Relaxed structures from a DFT study of As on Al's site in Al2O3 (R-3c)

They can include metastable forms and reference structures, such as a clean host or a free molecule. Learned potentials proposed many of the starting structures, and made any amorphous part.

A periodic cell (Al75AsO114), relaxed in DD-r2SCAN (32.2% exact exchange):
190
Lattice="4.7188 10.8976 -4.2966 7.0782 -9.5354 -4.2966 -11.797 -1.3622 -4.2966" pbc="T T T"
O -0.722 -1.467 -11.847
O 1.631 0.109 -11.847
O -0.911 1.358 -11.847
Al -0.001 0 -10.994
Al 0.01 -2.728 -10.5
Al -2.368 1.354 -10.5
Al 2.356 1.373 -10.5
O -1.632 -5.329 -9.667
O -3.801 -4.068 -9.666
O 0.914 -4.091 -9.658
O -1.631 -2.827 -9.675
O 3.084 -2.839 -9.662
O -4.002 -1.252 -9.662
O 5.422 -1.258 -9.666
O 0.723 -1.249 -9.676
O -1.444 -0.002 -9.676
O 3.263 0.001 -9.675
O -4.001 1.253 -9.658
O 0.719 1.251 -9.676
O 5.43 1.252 -9.667
O -1.634 2.826 -9.675
O 3.085 2.838 -9.658
O -3.8 4.077 -9.667
O 0.916 4.09 -9.662
O -1.623 5.325 -9.666
Al -4.719 -5.42 -8.832
Al 0.002 -5.447 -8.827
Al -2.361 -1.361 -8.835
Al 2.358 -1.364 -8.835
Al 7.053 -1.376 -8.832
Al -4.719 2.721 -8.827
Al 0.001 2.724 -8.835
Al 4.715 2.726 -8.827
Al -2.335 6.797 -8.832
Al -2.356 -4.082 -8.356
Al 2.358 -4.087 -8.351
Al -4.719 0 -8.351
Al -0.001 0 -8.365
Al 4.712 0.002 -8.356
Al -2.359 4.081 -8.356
Al 2.359 4.086 -8.351
Al -4.697 -8.141 -8.348
Al 9.398 0.003 -8.348
Al -4.703 8.138 -8.348
O -0.908 -9.531 -7.519
O -3.068 -8.266 -7.487
O -5.439 -6.693 -7.518
O -0.719 -6.694 -7.515
O -3.269 -5.439 -7.513
O 1.447 -5.447 -7.514
O -5.441 -4.194 -7.522
O -0.722 -4.194 -7.521
O 3.994 -4.196 -7.518
O -3.081 -2.611 -7.522
O 1.635 -2.613 -7.522
O 6.351 -2.615 -7.522
O -5.631 -1.361 -7.518
O -0.914 -1.36 -7.526
O 3.801 -1.362 -7.522
O 8.515 -1.363 -7.518
O -3.081 -0.11 -7.522
O 1.634 -0.111 -7.526
O 6.343 -0.111 -7.513
O -5.441 1.47 -7.514
O -0.722 1.471 -7.526
O 3.992 1.473 -7.521
O 8.691 1.476 -7.487
O -3.272 2.721 -7.521
O 1.444 2.723 -7.522
O 6.155 2.725 -7.515
O -5.438 3.969 -7.515
O -0.722 3.973 -7.522
O 3.992 3.977 -7.514
O 8.707 3.98 -7.519
O -3.076 5.55 -7.513
O -7.801 5.551 -7.519
O 1.636 5.557 -7.518
O -5.625 6.789 -7.487
O -0.912 6.808 -7.522
O -3.078 8.056 -7.518
Al -7.074 -6.812 -6.681
Al -2.353 -6.799 -6.672
Al 2.355 -6.808 -6.678
Al -4.717 -2.723 -6.685
Al -0.002 -2.722 -6.69
Al 4.716 -2.723 -6.685
Al 9.435 -2.719 -6.681
Al -7.075 1.364 -6.678
Al -2.358 1.362 -6.69
Al 2.357 1.36 -6.69
Al 7.063 1.363 -6.672
Al -4.713 5.436 -6.672
Al -0.001 5.446 -6.685
Al 4.717 5.444 -6.678
Al -2.364 9.531 -6.681
Al 2.345 -9.534 -6.202
Al -4.713 -5.45 -6.208
Al -0.001 -5.445 -6.206
Al 4.716 -5.446 -6.208
Al -7.075 -1.362 -6.208
Al -2.36 -1.363 -6.211
Al 2.36 -1.362 -6.211
Al 7.075 -1.356 -6.208
Al -9.43 2.736 -6.202
Al -4.716 2.722 -6.206
Al -0.002 2.725 -6.211
Al 4.715 2.723 -6.206
Al -2.365 6.806 -6.208
Al 2.357 6.807 -6.208
Al 7.084 6.798 -6.202
O 3.05 -8.05 -5.364
O 0.902 -6.804 -5.365
O 5.638 -6.811 -5.379
O -1.636 -5.556 -5.368
O 3.081 -5.558 -5.371
O 7.799 -5.484 -5.384
O -8.65 -4.013 -5.384
O -3.998 -3.976 -5.374
O 0.724 -3.977 -5.373
O 5.438 -3.971 -5.372
O -6.159 -2.724 -5.372
O -1.449 -2.733 -5.383
O 3.271 -2.723 -5.373
O -8.719 -1.478 -5.379
O -3.995 -1.473 -5.373
O 0.719 -1.476 -5.381
O 5.441 -1.474 -5.374
O -6.354 0.11 -5.371
O -1.639 0.115 -5.381
O 3.09 0.112 -5.383
O -8.497 1.383 -5.364
O -3.808 1.361 -5.373
O 0.918 1.361 -5.381
O 5.629 1.362 -5.368
O -6.345 2.62 -5.365
O -1.644 2.621 -5.383
O 3.081 2.616 -5.373
O -3.995 4.194 -5.368
O 0.721 4.195 -5.373
O 5.44 4.184 -5.365
O -1.446 5.45 -5.374
O 3.272 5.447 -5.371
O 0.719 6.696 -5.372
O 5.445 6.667 -5.364
O 3.079 8.289 -5.379
O 0.848 9.497 -5.384
Al -0.001 0 -4.559
Al 4.678 -8.142 -4.516
Al -2.364 -4.088 -4.537
Al 2.363 -4.088 -4.535
Al -9.391 0.019 -4.516
Al -4.723 -0.003 -4.535
Al 4.721 -0.003 -4.537
Al -2.359 4.09 -4.537
Al 2.358 4.091 -4.535
Al 4.711 8.123 -4.516
Al 2.341 -6.808 -4.057
Al -4.726 -2.724 -4.064
Al 0.001 -2.742 -4.073
Al 4.721 -2.73 -4.064
Al -7.067 1.376 -4.057
Al -2.376 1.369 -4.073
Al 2.373 1.373 -4.073
Al 4.724 5.432 -4.057
Al 0.003 5.454 -4.064
O -0.78 -1.275 -3.276
O 1.493 -0.037 -3.276
O -0.715 1.312 -3.276
O 1.634 -5.343 -3.219
O -0.915 -4.09 -3.222
O 3.81 -4.096 -3.23
O 1.643 -2.85 -3.235
O -3.096 -2.846 -3.229
O -5.453 -1.252 -3.23
O 4.012 -1.257 -3.229
O -3.291 0.001 -3.235
O -5.445 1.255 -3.219
O 3.998 1.253 -3.222
O -3.085 2.836 -3.222
O 1.646 2.849 -3.235
O -0.918 4.103 -3.229
O 3.809 4.087 -3.219
O 1.641 5.348 -3.23
Al -2.416 -1.377 -2.39
Al 2.399 -1.404 -2.39
Al 0.015 2.78 -2.39
As -0.001 0 -1.827
O 1.037 -1.567 -1.055
O -1.876 -0.115 -1.055
O 0.837 1.682 -1.055

A periodic cell (Al75AsO114, charge -1, net moment 1 μB), relaxed in DD-r2SCAN (32.2% exact exchange):
190
Lattice="4.7188 10.8976 -4.2966 7.0782 -9.5354 -4.2966 -11.797 -1.3622 -4.2966" pbc="T T T"
O -0.741 -1.488 -11.832
O 1.658 0.103 -11.832
O -0.92 1.385 -11.832
Al -0.001 0 -11.012
Al 0.008 -2.727 -10.493
Al -2.367 1.356 -10.493
Al 2.357 1.371 -10.493
O -1.637 -5.333 -9.667
O -3.803 -4.065 -9.665
O 0.912 -4.092 -9.658
O -1.633 -2.832 -9.672
O 3.083 -2.839 -9.663
O -4.001 -1.251 -9.663
O 5.42 -1.261 -9.665
O 0.724 -1.249 -9.68
O -1.445 -0.003 -9.68
O 3.268 0.002 -9.672
O 5.435 1.249 -9.667
O -4.001 1.256 -9.658
O 0.719 1.252 -9.68
O -1.637 2.83 -9.672
O 3.087 2.836 -9.658
O -3.801 4.083 -9.667
O 0.916 4.089 -9.663
O -1.62 5.325 -9.665
Al -4.723 -5.411 -8.834
Al -0.001 -5.446 -8.828
Al -2.361 -1.361 -8.829
Al 2.358 -1.364 -8.829
Al 7.047 -1.385 -8.834
Al -4.717 2.723 -8.828
Al 0.001 2.724 -8.829
Al 4.716 2.722 -8.828
Al -2.326 6.795 -8.834
Al -4.69 -8.112 -8.357
Al -2.355 -4.08 -8.351
Al -0.001 0 -8.365
Al 4.71 0.001 -8.351
Al 9.369 -0.006 -8.357
Al -2.357 4.079 -8.351
Al -4.681 8.117 -8.357
Al 2.357 -4.086 -8.349
Al -4.718 0.001 -8.349
Al 2.359 4.084 -8.349
O -0.897 -9.524 -7.515
O -3.063 -8.263 -7.48
O -5.442 -6.685 -7.514
O -0.718 -6.694 -7.515
O -3.268 -5.436 -7.509
O 1.446 -5.448 -7.515
O -5.44 -4.19 -7.52
O -0.718 -4.196 -7.527
O 3.991 -4.193 -7.519
O -3.084 -2.61 -7.527
O 1.633 -2.615 -7.526
O 6.347 -2.616 -7.52
O -5.627 -1.361 -7.519
O -0.915 -1.361 -7.535
O 3.801 -1.365 -7.527
O 8.509 -1.37 -7.514
O -3.082 -0.108 -7.526
O 1.635 -0.112 -7.535
O 6.34 -0.112 -7.509
O -5.442 1.471 -7.515
O -0.722 1.472 -7.535
O 3.992 1.477 -7.527
O 8.686 1.479 -7.48
O -3.276 2.719 -7.527
O 1.447 2.722 -7.526
O 6.155 2.725 -7.515
O -5.439 3.968 -7.515
O -0.719 3.974 -7.527
O 3.994 3.977 -7.515
O 8.696 3.985 -7.515
O -7.801 5.538 -7.515
O -3.074 5.547 -7.509
O 1.634 5.553 -7.519
O -5.625 6.783 -7.48
O -0.909 6.805 -7.52
O -3.069 8.054 -7.514
Al -7.077 -6.809 -6.677
Al -2.35 -6.798 -6.668
Al 2.357 -6.808 -6.681
Al -4.711 -2.718 -6.682
Al -0.001 -2.715 -6.682
Al 4.708 -2.721 -6.682
Al 9.434 -2.724 -6.677
Al -7.076 1.362 -6.681
Al -2.351 1.357 -6.682
Al 2.35 1.356 -6.682
Al 7.061 1.364 -6.668
Al -4.713 5.433 -6.668
Al 0.001 5.438 -6.682
Al 4.717 5.446 -6.681
Al -2.359 9.532 -6.677
Al 2.359 -9.547 -6.204
Al -4.711 -5.449 -6.208
Al -0.001 -5.442 -6.208
Al 4.723 -5.45 -6.212
Al -7.082 -1.367 -6.212
Al -2.342 -1.353 -6.197
Al 2.342 -1.352 -6.197
Al 7.073 -1.355 -6.208
Al -9.448 2.729 -6.204
Al -4.714 2.721 -6.208
Al -0.001 2.704 -6.197
Al 4.712 2.721 -6.208
Al -2.364 6.803 -6.208
Al 2.357 6.816 -6.212
Al 7.087 6.817 -6.204
O 3.039 -8.045 -5.361
O 0.898 -6.803 -5.366
O 5.637 -6.817 -5.371
O -1.637 -5.562 -5.37
O 3.082 -5.556 -5.371
O 7.792 -5.469 -5.377
O -8.634 -4.014 -5.377
O -3.999 -3.978 -5.372
O 0.725 -3.986 -5.376
O 5.434 -3.969 -5.37
O -1.459 -2.763 -5.419
O -6.155 -2.722 -5.37
O 3.271 -2.719 -5.373
O -8.723 -1.474 -5.371
O -3.991 -1.474 -5.373
O 0.712 -1.483 -5.384
O 5.444 -1.474 -5.372
O -6.353 0.108 -5.371
O -1.641 0.123 -5.384
O 3.121 0.118 -5.419
O -8.487 1.39 -5.361
O -3.815 1.364 -5.376
O 0.926 1.359 -5.384
O 5.634 1.364 -5.37
O -6.342 2.623 -5.366
O -1.664 2.644 -5.419
O 3.088 2.621 -5.376
O -3.999 4.198 -5.37
O 0.718 4.192 -5.373
O 5.441 4.18 -5.366
O 3.269 5.447 -5.371
O -1.447 5.452 -5.372
O 0.719 6.691 -5.37
O 5.446 6.654 -5.361
O 3.084 8.29 -5.371
O 0.84 9.483 -5.377
Al 4.654 -8.125 -4.506
Al -2.362 -4.088 -4.539
Al 2.358 -4.083 -4.535
Al -9.365 0.031 -4.506
Al -4.716 -0.002 -4.535
Al 4.72 -0.001 -4.539
Al -2.36 4.088 -4.539
Al 2.356 4.084 -4.535
Al 4.709 8.093 -4.506
Al -0.001 0 -4.372
Al 2.331 -6.801 -4.058
Al -4.72 -2.723 -4.06
Al -0.007 -2.73 -4.079
Al 4.717 -2.726 -4.06
Al -7.056 1.38 -4.058
Al -2.361 1.37 -4.079
Al 2.367 1.359 -4.079
Al 0.001 5.448 -4.06
Al 4.723 5.42 -4.058
O -0.813 -1.333 -3.338
O 1.56 -0.037 -3.338
O -0.749 1.37 -3.338
O 1.633 -5.343 -3.218
O -0.917 -4.101 -3.227
O 3.813 -4.096 -3.23
O -3.097 -2.85 -3.226
O 1.647 -2.861 -3.239
O -5.455 -1.255 -3.23
O 4.016 -1.256 -3.226
O -3.302 0.003 -3.239
O -5.445 1.256 -3.218
O 4.009 1.257 -3.227
O -3.094 2.844 -3.227
O 1.652 2.857 -3.239
O -0.921 4.106 -3.226
O 3.81 4.086 -3.218
O 1.64 5.35 -3.23
Al -2.353 -1.358 -2.437
Al 2.351 -1.358 -2.437
Al 0 2.715 -2.437
As -0.001 0 -1.286
O 1.063 -1.628 -1.059
O -1.943 -0.107 -1.059
O 0.878 1.735 -1.059

A periodic cell (Al75AsO114, charge +2), relaxed in r2SCAN:
190
Lattice="4.7594 10.9914 -4.332 7.1392 -9.6175 -4.332 -11.8986 -1.3739 -4.332" pbc="T T T"
O -0.726 -1.484 -11.921
O 1.651 0.112 -11.918
O -0.922 1.371 -11.913
Al -0.002 -0.002 -11.075
Al -0.001 -2.748 -10.588
Al -2.384 1.373 -10.583
Al 2.379 1.374 -10.59
O -3.834 -4.131 -9.754
O -1.639 -5.371 -9.74
O 0.925 -4.117 -9.746
O -1.653 -2.856 -9.749
O 3.112 -2.858 -9.743
O -4.041 -1.266 -9.742
O 0.727 -1.261 -9.749
O 5.487 -1.265 -9.743
O -1.46 0.002 -9.743
O 3.3 0.002 -9.742
O -4.039 1.26 -9.744
O 0.731 1.263 -9.742
O 5.487 1.26 -9.749
O -1.652 2.855 -9.743
O 3.107 2.857 -9.742
O -3.838 4.119 -9.744
O 0.924 4.122 -9.749
O -1.649 5.379 -9.746
Al -4.758 -5.5 -8.909
Al 0.01 -5.485 -8.894
Al -2.384 -1.375 -8.91
Al 2.377 -1.378 -8.923
Al 7.142 -1.377 -8.91
Al 4.763 2.748 -8.923
Al -4.759 2.75 -8.903
Al -0.003 2.751 -8.923
Al -2.376 6.855 -8.894
Al -4.763 -8.247 -8.405
Al -2.381 -4.118 -8.419
Al 2.381 -4.123 -8.421
Al -4.75 0.014 -8.42
Al -0.016 -0.006 -8.432
Al 4.771 -0.01 -8.432
Al 9.516 -0.003 -8.419
Al -2.383 4.12 -8.421
Al 2.382 4.137 -8.432
Al -4.755 8.242 -8.405
O -0.924 -9.618 -7.586
O -3.108 -8.356 -7.586
O -5.487 -6.759 -7.586
O -0.732 -6.758 -7.581
O -3.303 -5.5 -7.589
O 1.457 -5.494 -7.578
O -5.489 -4.23 -7.583
O -0.733 -4.233 -7.576
O 4.032 -4.232 -7.578
O -3.116 -2.635 -7.584
O 1.645 -2.635 -7.58
O 6.409 -2.639 -7.581
O -5.708 -1.353 -7.571
O -0.926 -1.374 -7.58
O 3.829 -1.357 -7.556
O 8.598 -1.381 -7.584
O -3.111 -0.11 -7.581
O 1.643 -0.117 -7.579
O 6.411 -0.115 -7.58
O -5.502 1.485 -7.579
O -0.711 1.484 -7.556
O 4.038 1.481 -7.579
O 8.791 1.482 -7.576
O -3.302 2.745 -7.578
O 6.218 2.742 -7.58
O 1.457 2.756 -7.579
O -5.489 4.009 -7.577
O -0.726 4.014 -7.58
O 4.02 3.995 -7.556
O 8.788 4.009 -7.578
O -7.871 5.605 -7.583
O -3.107 5.606 -7.578
O 1.652 5.61 -7.58
O -5.683 6.871 -7.586
O -0.92 6.872 -7.576
O -3.108 8.134 -7.581
Al 2.379 1.374 -6.872
Al -7.138 -6.872 -6.738
Al -2.381 -6.868 -6.743
Al 2.377 -6.87 -6.738
Al -4.755 -2.755 -6.737
Al -0.014 -2.752 -6.743
Al 4.762 -2.751 -6.74
Al 9.522 -2.74 -6.737
Al -7.128 1.419 -6.71
Al -2.384 1.373 -6.74
Al 7.149 1.364 -6.743
Al -4.759 5.498 -6.738
Al 0.003 5.51 -6.743
Al 4.76 5.499 -6.74
Al -2.378 9.617 -6.743
Al 2.379 -9.619 -6.256
Al -4.759 -5.495 -6.256
Al 0.001 -5.493 -6.251
Al 4.748 -5.493 -6.252
Al -2.392 -1.379 -6.265
Al 2.358 -1.413 -6.278
Al 7.149 -1.382 -6.265
Al 4.803 2.748 -6.278
Al -4.752 2.755 -6.252
Al -0.023 2.786 -6.278
Al -2.378 6.867 -6.251
Al 2.381 6.882 -6.265
Al 7.141 6.859 -6.252
Al -7.12 -1.413 -6.209
Al -9.495 2.784 -6.209
O 3.102 -8.132 -5.414
O 0.918 -6.867 -5.411
O 5.678 -6.874 -5.413
O -1.649 -5.607 -5.411
O 3.105 -5.606 -5.412
O 7.877 -5.625 -5.438
O -8.785 -4.011 -5.413
O -4.027 -4.011 -5.417
O 0.73 -4.003 -5.412
O 5.488 -4.014 -5.414
O -6.212 -2.765 -5.408
O -1.456 -2.738 -5.41
O 3.301 -2.738 -5.408
O -8.784 -1.479 -5.43
O -4.041 -1.485 -5.422
O 0.731 -1.473 -5.41
O 5.496 -1.496 -5.419
O -6.431 0.112 -5.438
O -1.665 0.109 -5.419
O 3.113 0.149 -5.392
O -8.606 1.376 -5.43
O -3.841 1.375 -5.414
O 0.951 1.351 -5.392
O 5.668 1.37 -5.41
O -6.413 2.641 -5.413
O -1.643 2.631 -5.408
O 3.073 2.622 -5.392
O -4.029 4.235 -5.412
O 0.738 4.224 -5.41
O 5.479 4.228 -5.408
O -1.453 5.49 -5.412
O 3.306 5.508 -5.419
O 0.736 6.751 -5.41
O 5.491 6.76 -5.414
O 3.114 8.363 -5.422
O 0.919 9.614 -5.417
Al 4.744 -8.241 -4.562
Al -2.379 -4.118 -4.578
Al 2.381 -4.124 -4.571
Al -9.519 0 -4.568
Al -4.764 0 -4.577
Al -0.069 -0.042 -4.575
Al 4.829 -0.039 -4.575
Al -2.383 4.121 -4.571
Al 2.377 4.202 -4.575
Al 4.761 8.247 -4.577
As 2.379 1.374 -4.151
Al 2.379 -6.867 -4.089
Al 0.007 -2.764 -4.088
Al 4.762 -2.764 -4.087
Al -4.756 -2.749 -4.087
Al -7.141 1.378 -4.073
Al -2.396 1.379 -4.087
Al -0.018 5.497 -4.088
Al 4.771 5.507 -4.087
O -3.104 -2.855 -3.252
O -5.492 -1.26 -3.257
O 4.039 -1.244 -3.253
O -3.299 -0.002 -3.251
O 1.526 0.035 -3.301
O -0.718 1.245 -3.253
O -5.49 1.261 -3.254
O 3.965 1.304 -3.301
O 1.647 2.782 -3.301
O 3.816 4.12 -3.253
O 1.648 -5.383 -3.246
O -0.92 -4.122 -3.249
O 3.836 -4.122 -3.245
O 1.657 -2.848 -3.247
O -0.698 -1.251 -3.239
O -3.108 2.86 -3.245
O -0.916 4.11 -3.247
O 1.645 5.351 -3.239
Al -2.389 -1.375 -2.405
Al 2.412 -1.407 -2.378
Al -0.046 2.736 -2.378
Al -0.044 0.002 -1.877
O 0.932 -1.357 -1.106
O -1.669 -0.108 -1.076
O 0.731 1.477 -1.098

A periodic cell (Al75AsO114), relaxed in r2SCAN:
190
Lattice="4.7594 10.9914 -4.332 7.1392 -9.6175 -4.332 -11.8986 -1.3739 -4.332" pbc="T T T"
O -0.729 -1.481 -11.939
O 1.646 0.109 -11.939
O -0.919 1.372 -11.939
Al -0.001 0 -11.083
Al 0.01 -2.751 -10.581
Al -2.388 1.366 -10.581
Al 2.376 1.384 -10.581
O -1.646 -2.853 -9.754
O 0.729 -1.26 -9.754
O -1.457 -0.002 -9.754
O 3.293 0.002 -9.754
O 0.726 1.262 -9.754
O -1.649 2.852 -9.754
O -1.647 -5.377 -9.746
O -3.834 -4.106 -9.746
O 0.922 -4.126 -9.738
O 3.11 -2.863 -9.742
O -4.036 -1.263 -9.742
O 5.472 -1.267 -9.746
O -4.036 1.264 -9.738
O 5.479 1.262 -9.746
O 3.112 2.862 -9.738
O -3.834 4.114 -9.746
O 0.923 4.125 -9.742
O -1.64 5.373 -9.746
Al -4.76 -5.47 -8.907
Al 0.002 -5.494 -8.902
Al -2.382 -1.373 -8.909
Al 2.379 -1.376 -8.909
Al 7.116 -1.386 -8.907
Al -4.76 2.745 -8.902
Al 0.001 2.749 -8.909
Al 4.756 2.749 -8.902
Al -2.358 6.856 -8.907
Al -4.74 -8.211 -8.41
Al -2.377 -4.118 -8.421
Al 2.378 -4.122 -8.418
Al -4.76 0 -8.418
Al -0.001 0 -8.429
Al 4.754 0.002 -8.421
Al 9.48 0.001 -8.41
Al -2.379 4.117 -8.421
Al 2.379 4.121 -8.418
Al -4.742 8.21 -8.41
O -0.915 -9.613 -7.58
O -5.487 -6.751 -7.579
O -0.725 -6.753 -7.577
O -3.298 -5.487 -7.576
O 1.459 -5.494 -7.576
O -5.487 -4.231 -7.584
O -0.727 -4.232 -7.584
O 4.028 -4.231 -7.58
O -3.108 -2.634 -7.585
O 1.649 -2.636 -7.585
O 6.406 -2.636 -7.584
O -5.679 -1.373 -7.58
O -0.923 -1.373 -7.589
O 3.834 -1.374 -7.585
O 8.589 -1.376 -7.579
O -3.108 -0.111 -7.585
O 1.649 -0.112 -7.589
O 6.4 -0.112 -7.576
O -5.488 1.483 -7.576
O -0.729 1.485 -7.589
O 4.027 1.486 -7.584
O -3.302 2.745 -7.584
O 1.457 2.747 -7.585
O 6.209 2.749 -7.577
O -5.486 4.004 -7.577
O -0.728 4.008 -7.585
O 4.027 4.011 -7.576
O 8.782 4.015 -7.58
O -7.869 5.598 -7.58
O -3.104 5.599 -7.576
O 1.649 5.604 -7.58
O -0.921 6.867 -7.584
O -3.104 8.127 -7.579
O -3.095 -8.338 -7.549
O 8.767 1.49 -7.549
O -5.675 6.849 -7.549
Al -7.136 -6.869 -6.737
Al -2.373 -6.858 -6.729
Al 2.376 -6.867 -6.736
Al -4.757 -2.747 -6.742
Al -0.002 -2.745 -6.748
Al 4.756 -2.746 -6.742
Al 9.516 -2.745 -6.737
Al -7.136 1.374 -6.736
Al -2.378 1.373 -6.748
Al 2.377 1.372 -6.748
Al 7.125 1.375 -6.729
Al -4.754 5.483 -6.729
Al -0.001 5.492 -6.742
Al 4.757 5.492 -6.736
Al -2.382 9.614 -6.737
Al 2.368 -9.616 -6.251
Al -4.754 -5.497 -6.257
Al 0 -5.493 -6.256
Al 4.756 -5.493 -6.258
Al -7.136 -1.373 -6.258
Al -2.379 -1.375 -6.26
Al 2.379 -1.373 -6.26
Al 7.136 -1.368 -6.257
Al -4.758 2.746 -6.256
Al -0.002 2.747 -6.26
Al 4.756 2.747 -6.256
Al -9.513 2.757 -6.252
Al -2.384 6.865 -6.257
Al 2.378 6.866 -6.258
Al 7.143 6.859 -6.251
O 3.08 -8.12 -5.408
O 0.912 -6.864 -5.41
O 5.686 -6.871 -5.423
O -1.65 -5.606 -5.413
O 3.107 -5.605 -5.414
O 7.866 -5.541 -5.426
O -8.733 -4.042 -5.426
O -4.033 -4.011 -5.418
O 0.731 -4.013 -5.417
O 5.485 -4.006 -5.416
O -1.463 -2.762 -5.434
O -6.213 -2.748 -5.416
O 3.3 -2.746 -5.417
O -8.795 -1.49 -5.423
O -4.029 -1.486 -5.417
O 0.724 -1.49 -5.429
O 5.489 -1.487 -5.418
O -6.409 0.111 -5.414
O -1.654 0.118 -5.429
O 3.122 0.114 -5.433
O -8.573 1.391 -5.408
O -3.842 1.373 -5.417
O 0.928 1.373 -5.429
O 5.679 1.374 -5.413
O -6.401 2.642 -5.41
O -1.661 2.647 -5.433
O 3.109 2.64 -5.417
O -4.031 4.231 -5.413
O 0.727 4.231 -5.417
O 5.487 4.222 -5.41
O -1.458 5.498 -5.418
O 3.3 5.494 -5.414
O 5.49 6.728 -5.408
O 0.726 6.754 -5.416
O 3.106 8.361 -5.423
O 0.865 9.583 -5.426
Al 4.719 -8.208 -4.551
Al -2.385 -4.124 -4.578
Al 2.383 -4.122 -4.574
Al -9.469 0.016 -4.551
Al -4.762 -0.003 -4.574
Al -0.001 0 -4.587
Al 4.762 -0.003 -4.578
Al -2.38 4.127 -4.578
Al 2.377 4.125 -4.574
Al 4.748 8.192 -4.551
Al 2.361 -6.865 -4.088
Al 0 -2.767 -4.108
Al 4.762 -2.754 -4.096
Al -4.767 -2.748 -4.096
Al -7.127 1.387 -4.088
Al -2.397 1.383 -4.108
Al 2.395 1.384 -4.108
Al 0.002 5.502 -4.096
Al 4.764 5.478 -4.088
O -0.924 -4.127 -3.25
O 3.841 -4.129 -3.255
O -3.124 -2.873 -3.255
O 1.655 -2.873 -3.258
O -5.498 -1.263 -3.255
O -0.798 -1.297 -3.323
O 4.048 -1.268 -3.255
O -3.316 0.003 -3.258
O 1.522 -0.042 -3.322
O -0.725 1.339 -3.322
O 4.035 1.264 -3.25
O -3.113 2.863 -3.25
O 1.659 2.87 -3.258
O -0.927 4.141 -3.255
O 1.654 5.392 -3.255
O 1.648 -5.388 -3.245
O -5.491 1.266 -3.245
O 3.841 4.122 -3.245
Al -2.429 -1.39 -2.417
Al 2.417 -1.408 -2.417
Al 0.01 2.798 -2.417
As -0.001 0 -1.821
O 1.037 -1.564 -1.053
O -1.874 -0.116 -1.053
O 0.835 1.68 -1.053
